Relaxed structures: amorphous Si50B21La17Sr12 oxide

A learned potential made each cell by melting and quenching, and DFT then relaxed it at 0 K.

A cell of the glass, with its volume free (B8La6O64Si19Sr5), relaxed in r2SCAN+rVV10:
102
Lattice="11.2611 0 0 0 11.2611 0 0 0 11.2611" pbc="T T T"
Si 0.612 0.441 0.084
B 6.35 9.783 0.234
O 4.26 4.162 0.413
O 3.552 10.991 0.471
O 9.68 5.301 0.607
La 0.518 6.145 0.606
O 1.524 3.264 0.757
Si 8.242 5.932 0.811
O 5.646 8.786 0.882
O 8.242 1.737 1.005
Si 4.901 7.366 1.038
O 6.692 10.807 1.081
O 5.648 2.024 1.163
O 1.314 0.502 1.572
O 8.384 7.383 1.632
Si 6.883 1.079 1.66
O 3.467 7.718 1.716
O 7.297 4.937 1.756
Si 2.879 0.051 1.927
O 5.74 6.641 2.202
O 11.03 7.738 2.158
B 6.153 5.302 2.445
Sr 3.018 3.49 2.693
O 1.333 5.395 2.723
O 3.628 1.1 2.82
Si 9.58 7.566 2.795
O 2.62 9.9 2.771
Sr 0.076 10.081 3.079
O 7.03 0.941 3.225
Si 3.235 8.444 3.16
O 5.457 4.529 3.288
La 6.915 8.936 3.308
O 9.182 8.979 3.529
O 9.362 6.292 3.774
O 2.269 7.525 4.004
Sr 8.78 2.708 4.095
O 4.558 8.615 4.095
O 10.747 0.835 4.195
Si 1.548 6.056 4.154
B 8.215 6.046 4.537
O 7.166 6.938 4.578
Sr 5.081 1.05 4.818
O 1.831 2.346 4.839
O 2.537 4.976 4.916
O 8.09 4.838 5.144
Si 0.282 1.797 5.228
O 0.401 6.533 5.191
O 6.291 10.001 5.261
O 10.739 3.174 5.387
O 0.358 9.376 5.418
Si 4.883 9.312 5.65
O 6.81 2.524 5.703
O 4.1 3.139 5.704
La 5.814 4.761 5.665
Si 2.541 3.532 5.777
O 3.744 10.413 5.856
Si 0.398 7.902 6.092
La 9.671 10.56 6.505
O 0.428 0.935 6.638
O 8.757 1.497 6.615
B 7.528 2.04 6.75
O 4.922 8.196 6.799
O 10.2 7.838 6.867
O 1.65 7.922 7.128
O 1.856 3.791 7.191
O 4.372 5.973 7.432
La 1.966 10.43 7.391
B 5.15 7.073 7.579
Sr 10.607 3.3 7.733
B 9.976 6.783 7.761
O 10.841 5.764 7.884
O 6.957 2.21 8.033
O 8.118 10.018 7.978
La 1.937 5.871 8.259
O 6.246 7.065 8.422
O 7.513 4.723 8.451
O 8.834 6.925 8.499
O 11.164 10.012 8.574
O 3.57 10.801 9.016
Si 7.379 3.264 9.15
Si 7.5 6.273 9.051
Si 8.187 10.039 9.549
O 0.623 3.87 9.765
O 8.81 2.847 9.854
Si 10.929 9.172 9.952
O 8.518 0.29 10.091
O 0.429 7.763 10.105
O 1.7 0.88 10.233
O 9.31 9.068 10.223
O 6.749 9.631 10.234
Si 3.306 0.455 10.265
O 4.107 1.878 10.292
O 6.266 3.386 10.278
O 2.608 5.512 10.552
O 7.46 6.249 10.671
B 1.126 3.451 10.843
Si 9.048 1.57 10.868
B 3.826 5.347 11.038
O 4.702 6.428 11.028
O 10.619 1.456 11.228
Si 5.064 2.829 11.161
O 0.16 10.16 11.224

A cell of the glass, with its volume free (B8La6O61Si18Sr4), relaxed in r2SCAN+rVV10:
97
Lattice="10.9658 0 0 0 10.9658 0 0 0 10.9658" pbc="T T T"
B 5.013 4.082 0.125
O 9.071 6.552 0.091
La 0.511 7.201 0.509
La 3.954 10.169 0.749
Si 0.156 1.231 0.945
O 1.772 1.572 1.12
Si 9.771 3.941 1.293
O 2.489 8.355 1.301
O 5.01 4.716 1.397
O 6.297 10.136 1.369
Sr 7.039 7.55 1.611
O 10.257 2.42 1.67
O 2.523 3.666 1.823
O 10.888 10.857 1.838
O 10.857 4.963 1.861
B 3.354 7.473 1.851
O 8.295 4.189 1.957
B 2.319 2.37 2.137
O 2.763 6.163 2.052
Si 3.637 4.782 2.234
O 8.777 9.374 2.19
O 4.602 7.741 2.272
O 7.624 1.226 2.394
O 4.984 1.127 2.544
Si 6.35 0.214 2.567
O 10.963 7.467 2.845
Si 9.907 10.195 2.936
O 3.354 10.269 3.346
B 8.466 1.524 3.449
O 2.644 1.879 3.365
Si 7.931 4.194 3.527
Si 3.806 0.783 3.679
O 3.845 4.586 3.827
O 6.432 4.642 3.81
O 9.309 0.506 3.868
B 0.451 8.223 3.883
La 0.74 5.44 3.987
O 6.397 10.452 4.042
O 8.393 2.721 4.102
O 10.767 9.468 4.137
O 8.867 5.389 4.155
O 1.397 7.702 4.691
Sr 3.765 8.251 4.736
Si 5.146 4.859 4.825
O 0.292 3.254 4.896
O 4.548 0.999 5.13
O 8.387 7.878 5.264
O 4.974 6.301 5.439
Si 5.853 0.073 5.504
Si 8.675 6.341 5.492
B 10.785 2.325 5.601
O 5.299 3.607 5.865
La 8.936 10.039 6.044
O 10.19 6.049 6.089
O 7.163 0.532 6.263
O 10.294 1.42 6.336
O 5.16 9.741 6.253
O 7.655 5.53 6.464
O 1.471 6.223 7.326
Si 4.871 3.567 7.434
Si 10.91 6.528 7.478
B 4.677 9.517 7.531
O 3.373 9.087 7.589
O 3.311 3.656 7.687
Si 6.861 5.826 7.838
O 10.2 7.966 7.782
O 5.474 5.03 7.988
O 6.64 7.401 8.039
O 0.892 9.881 8.098
O 5.624 2.398 8.281
O 9.273 10.342 8.334
Sr 9.418 2.05 8.599
O 5.49 9.619 8.614
O 0.516 3.362 8.713
Si 10.467 9.309 8.732
O 10.317 5.558 8.776
Si 2.255 9.323 8.828
La 3.25 5.94 8.891
O 7.77 5.207 9.035
B 0.548 4.534 9.272
Si 6.043 8.229 9.337
Sr 2.61 2.118 9.481
O 1.932 7.914 9.525
O 2.746 10.501 9.786
O 7.446 1.302 9.875
Si 5.99 1.999 9.871
Si 9.055 5.443 9.947
O 4.837 7.45 10.035
O 1.282 5.196 10.158
O 3.907 4.152 10.344
O 7.221 8.59 10.344
O 10.389 9.006 10.296
O 10.627 1.009 10.431
O 4.769 1.166 10.499
O 9.487 4.002 10.629
O 6.147 3.402 10.741
La 8.449 10.435 10.891

A cell of the glass, with its volume free (B7La7O61Si18Sr4), relaxed in r2SCAN+rVV10:
97
Lattice="10.9991 0 0 0 10.9991 0 0 0 10.9991" pbc="T T T"
Si 2.941 1.704 0.168
O 2.821 3.299 0.421
Si 0.282 9.092 0.401
Si 5.128 9.106 0.605
Si 1.072 6.289 0.733
O 5.354 5.219 0.75
O 6.7 9.215 0.925
O 1.624 9.651 1.112
O 2.492 6.328 1.385
O 10.029 9.095 1.398
O 3.171 0.826 1.504
O 6.776 2.099 1.47
O 8.249 4.839 1.467
La 8.165 7.371 1.512
O 10.939 6.024 1.903
O 4.179 9.437 1.882
Si 2.793 10.249 2.033
La 8.087 10.997 2.012
O 9.694 2.642 2.352
Si 8.716 3.925 2.684
Sr 4.116 5.472 2.805
O 6.011 7.294 2.833
Si 6.228 2.515 2.957
O 4.82 3.251 3.029
B 10.344 1.815 3.277
O 9.967 0.538 3.413
Si 0.045 5.674 3.493
O 2.312 10.414 3.524
O 7.475 3.417 3.608
O 8.444 8.936 3.55
O 9.61 4.84 3.73
O 6.118 1.093 3.768
Sr 3.319 1.602 3.877
O 1.273 4.673 3.95
Sr 0.043 9.333 4.007
O 0.301 2.289 4.16
Si 5.749 7.747 4.336
O 10.859 6.912 4.445
O 5.008 9.139 4.708
B 8.274 8.561 4.853
O 4.787 6.551 4.972
Si 0.977 3.49 5.101
O 7.167 7.715 5.175
O 7.678 0.166 5.469
O 4.593 0.296 5.541
B 4.212 9.959 5.463
Si 6.239 0.834 5.558
O 2.317 2.801 5.654
O 9.218 8.571 5.833
O 6.028 2.483 5.9
La 8.939 5.863 5.915
Sr 9.675 1.147 6.141
O 10.929 3.908 6.228
O 3.117 9.561 6.152
O 0.499 10.443 6.196
O 6.518 5.027 6.259
Si 5.04 5.799 6.395
O 3.95 4.734 6.768
Si 6.829 3.519 6.913
O 8.433 3.458 6.901
Si 1.766 9.856 7.01
O 6.023 0.527 7.409
O 5.355 7.014 7.445
La 3.801 2.611 7.498
O 10.175 6.255 7.711
O 1.317 8.529 7.768
La 10.123 8.489 8.051
O 2.067 0.048 8.202
O 7.659 6.953 8.163
O 6.056 3.371 8.328
O 8.267 0.477 8.363
B 6.874 0.552 8.425
B 6.317 6.754 8.365
La 10.458 4.141 8.612
O 10.646 1.092 8.77
O 2.021 3.458 8.889
Si 0.946 0.283 9.357
B 8.396 6.539 9.382
Si 9.17 1.12 9.624
O 8.55 5.227 9.628
O 6.005 6.151 9.552
O 6.393 0.737 9.73
O 8.916 2.688 9.764
O 3.494 5.443 9.876
O 0.249 9.931 9.968
B 5.111 0.478 10.118
O 4.208 1.55 10.113
Si 2.372 4.326 10.192
O 8.795 7.567 10.156
O 1.569 1.151 10.546
O 4.684 10.271 10.517
La 6.95 3.733 10.613
O 0.954 5.041 10.63
Si 4.749 6.165 10.622
O 0.582 7.579 10.881
O 9.095 0.331 10.979
O 4.597 7.732 10.951

A cell of the glass, with its volume free (B8La6O64Si19Sr5), relaxed in r2SCAN+rVV10:
102
Lattice="11.1616 0 0 0 11.1616 0 0 0 11.1616" pbc="T T T"
Si 3.912 4.182 0.01
La 6.882 6.332 0.137
Sr 2.535 7.248 0.185
Si 1.623 10.667 0.224
O 4.865 7.798 0.289
O 10.802 4.524 0.496
Si 5.541 9.211 0.479
O 8.329 11.025 0.54
O 0.254 9.881 0.722
O 6.968 8.795 1.191
O 6.351 2.516 1.32
O 4.958 10.444 1.337
O 4.117 4.033 1.639
Si 8.108 9.874 1.631
O 2.44 10.798 1.64
Sr 8.569 1.908 2.037
O 8.854 5.208 2.015
O 9.423 9.02 1.964
Si 10.448 4.689 2.108
Si 5.076 2.833 2.21
Si 10.873 9.727 2.28
Si 3.852 11.102 2.323
O 4.12 1.521 2.398
O 0.157 5.957 2.587
O 6.506 6.072 2.599
O 2.627 6.929 2.613
O 10.492 3.307 2.903
O 0.572 8.566 3.033
O 7.595 10.668 2.966
O 10.721 11.148 3.001
Si 1.17 7.062 3.231
Si 7.934 5.793 3.266
O 5.451 3.432 3.686
O 8.671 7.147 3.795
O 3.948 10.44 3.805
Sr 4.374 5.864 3.893
B 8.33 10.822 4.142
O 7.963 4.689 4.453
O 8.494 0.895 4.625
O 8.905 9.728 4.745
O 1.22 6.704 4.829
La 10.862 1.607 4.906
O 5.136 1.261 5.04
Si 8.847 8.156 5.038
Si 4.985 2.867 5.141
Si 4.64 10.908 5.195
O 3.463 3.391 5.281
O 6.078 10.173 5.501
O 10.26 5.202 5.564
Si 8.838 4.429 5.824
O 10.231 7.824 5.808
O 4.841 7.961 5.754
Si 11.156 6.484 5.868
O 7.511 7.932 5.938
O 1.328 2.742 6.027
O 9.17 2.909 6.119
O 5.972 3.314 6.29
Si 6.158 8.734 6.269
B 2.522 3.257 6.356
O 3.61 10.78 6.444
O 4.337 5.82 6.48
O 0.699 11.017 6.556
B 4.12 7.124 6.707
Sr 7.334 1.396 6.831
O 7.975 5.136 7.013
O 0.75 6.418 7.287
B 1.013 0.711 7.541
B 3.671 0.506 7.568
O 2.92 3.579 7.627
O 3.384 7.736 7.642
O 6.17 8.996 7.852
O 4.8 0.984 8.049
B 7.944 6.095 7.995
O 2.369 0.752 8.102
O 9.094 6.886 8.132
La 1.647 9.044 8.075
La 5.241 4.444 8.166
O 0.089 1.384 8.3
B 0.646 6.171 8.636
O 7.786 10.978 8.718
O 6.855 6.214 8.782
O 10.421 9.085 9.04
O 7.159 2.979 9.061
O 11.123 5.013 9.108
Si 6.985 9.641 9.076
Si 9.411 7.898 9.369
La 1.673 2.863 9.522
O 1.101 7.089 9.464
B 8.239 3.201 9.849
O 7.968 8.549 9.822
La 9.943 0.191 9.957
O 8.638 4.564 10.096
O 5.853 9.949 10.215
Sr 5.905 1.283 10.337
O 2.32 9.696 10.302
O 3.949 2.751 10.397
Si 10.101 5.224 10.387
O 8.946 2.249 10.507
O 5.163 5.059 10.615
O 9.704 6.813 10.61
O 1.084 0.915 10.828
O 2.5 4.841 10.804

A cell of the glass, with its volume free (B8La6O63Si19Sr4), relaxed in r2SCAN+rVV10:
100
Lattice="11.0956 0 0 0 11.0956 0 0 0 11.0956" pbc="T T T"
O 9.974 6.971 0.068
O 0.033 11.009 0.24
O 6.52 4.257 0.328
O 7.207 7.392 0.398
O 1.172 7.526 0.461
O 6.461 9.645 0.688
O 4.61 1.152 0.935
O 3.414 5.422 1.097
La 8.493 5.593 1.262
B 6.928 8.422 1.313
O 2.229 9.776 1.301
O 10.625 2.218 1.464
Si 10.613 0.581 1.586
La 6.671 2.128 1.777
Si 1.59 8.377 1.767
O 9.026 0.149 1.883
O 1.586 3.657 1.866
La 4.482 9.961 1.877
O 8.195 8.75 2.135
Si 2.878 4.518 2.297
O 5.893 8.013 2.371
Si 0.098 3.408 2.463
O 10.326 4.727 2.615
O 0.222 8.589 2.632
O 4.088 3.513 2.734
O 7.994 3.463 2.74
O 2.782 7.766 2.695
O 0.324 0.13 2.936
Si 8.346 10.139 2.946
O 7.396 6.047 3.511
O 6.997 10.827 3.472
B 3.978 2.42 3.581
O 2.41 5.401 3.62
Si 6.167 7.053 3.643
Si 11.073 9.822 3.667
O 5.077 1.663 3.755
Si 3.178 6.794 3.943
O 0.157 2.714 3.964
O 4.725 6.367 3.971
O 9.509 9.857 4.097
O 2.774 2.138 4.19
O 3.742 10.063 4.254
La 8.793 4.355 4.605
O 6.384 8.047 4.934
O 0.991 9.557 4.893
Si 1.392 2.388 4.973
Si 2.603 9.364 5.109
O 2.776 7.721 5.245
La 5.905 0.258 5.472
O 7.6 2.327 5.668
O 10.793 5.19 5.783
O 1.057 1.064 5.877
O 1.547 3.633 5.979
B 0.85 4.771 6.31
O 8.424 6.833 6.32
Si 7.206 7.952 6.289
O 7.704 9.497 6.464
O 2.664 10.1 6.636
O 7.135 4.614 6.781
Si 7.028 2.989 6.996
Si 1.951 0.514 7.123
O 5.054 9.749 7.053
O 3.256 1.474 7.166
O 5.496 2.465 7.186
O 1.439 5.545 7.344
Sr 10.764 7.236 7.286
B 3.863 9.374 7.464
Si 7.637 5.916 7.647
O 6.498 7.148 7.583
B 7.728 9.98 7.788
O 7.296 0.203 7.861
O 3.649 4.162 7.896
Si 4.069 2.617 7.994
O 9.148 5.563 8.321
O 3.376 8.549 8.345
O 7.8 2.641 8.388
O 1.212 0.241 8.487
Si 2.244 4.735 8.568
O 8.027 9.174 8.778
O 1.381 3.518 9.045
Si 7.655 1.189 9.156
O 7.253 5.26 9.367
O 4.145 2.179 9.541
B 8.698 4.881 9.466
O 0.145 8.123 9.508
O 2.572 5.861 9.694
Sr 5.69 8.468 9.664
O 8.952 0.74 9.899
Sr 10.926 2.107 9.92
La 2.017 9.602 10.026
O 4.224 10.625 10.033
O 5.095 5.772 10.139
O 6.408 1.203 10.201
Si 4.782 0.972 10.437
O 9.284 4.198 10.391
B 6.208 5.042 10.404
B 0.021 7.444 10.707
Si 3.668 6.273 10.826
Sr 9.073 9.46 10.858
O 3.801 7.846 11.082

A cell of the glass, with its volume free (B8La6O62Si18Sr5), relaxed in r2SCAN+rVV10:
99
Lattice="11.1092 0 0 0 11.1092 0 0 0 11.1092" pbc="T T T"
Si 4.759 5.146 0.227
O 7.681 0.424 0.267
O 7.84 8.909 0.318
Si 6.788 10.151 0.255
Si 11.034 10.32 0.324
La 8.169 4.447 0.408
Si 9.077 7.916 0.615
O 1.463 10.436 0.705
O 10.202 0.507 0.79
O 10.428 8.847 0.848
O 5.175 3.745 0.978
Si 4.531 2.22 1.075
O 4.162 6.291 1.296
Si 8.769 0.964 1.402
O 5.827 10.108 1.551
O 8.49 2.513 1.658
O 3.053 2.24 1.815
O 0.747 6.382 1.847
O 5.564 1.345 2.011
O 6.271 6.983 2.047
O 8.899 7.274 2.11
B 5.292 0.024 2.342
O 1.854 4.332 2.265
B 4.924 6.93 2.257
B 1.597 5.605 2.594
O 8.623 0.265 2.87
B 2.546 3.23 2.888
Si 7.603 6.71 2.931
La 2.083 0.115 3.029
O 7.821 5.142 3.108
O 2.263 8.669 3.221
O 4.319 7.47 3.349
La 11.074 8.087 3.311
B 2.91 7.511 3.418
O 10.888 10.512 3.424
O 4.48 10.823 3.358
O 1.58 2.394 3.705
O 3.643 3.651 3.679
O 2.224 6.318 3.671
B 9.509 10.595 3.82
O 8.995 9.222 3.925
O 10.472 3.268 4.108
La 8.324 2.508 4.249
O 7.394 7.524 4.337
O 6.129 3.123 4.449
B 0.485 2.708 4.523
Si 4.601 3.325 4.914
B 8.393 8.418 4.941
O 9.236 0.193 5.145
O 2.349 10.739 5.307
Sr 6.831 5.345 5.431
O 9.469 7.438 5.474
Sr 4.983 10.212 5.621
O 4.048 1.947 5.692
O 0.636 8.619 5.747
O 0.592 2.249 5.864
O 4.621 4.589 5.95
O 7.838 9.189 6.043
Si 1.728 9.732 6.326
Si 8.329 10.735 6.377
O 8.118 3.493 6.513
Si 10.663 7.638 6.524
O 7.009 0.459 6.688
O 0.284 6.226 6.711
O 3.007 8.874 6.884
O 1.9 4.166 7.101
Si 3.908 1.649 7.279
Si 1.173 2.691 7.271
O 0.887 10.386 7.58
Si 1.37 5.563 7.685
O 9.267 10.743 7.749
O 4.399 0.188 7.751
O 2.357 1.722 7.816
O 7.065 5.49 7.837
O 2.642 6.508 7.929
O 10.312 8.366 7.938
Si 8.045 4.168 7.969
O 4.973 7.532 8.023
O 4.845 2.678 8.096
La 4.741 4.977 8.229
Si 3.445 7.962 8.176
Si 10.583 9.963 8.271
O 9.488 4.788 8.409
O 0.108 2.808 8.489
La 6.425 1.159 8.98
O 7.547 3.258 9.246
O 0.733 5.285 9.164
Sr 7.082 7.591 9.195
Si 10.651 4.117 9.313
O 2.883 8.542 9.548
O 10.808 10.2 9.823
Sr 2.911 10.974 9.821
O 6.112 10.034 9.922
O 3.543 4.995 10.301
O 6.088 5.648 10.562
O 9.037 6.758 10.656
O 4.502 1.472 10.756
O 10.226 3.865 10.801
Sr 1.885 6.68 10.888
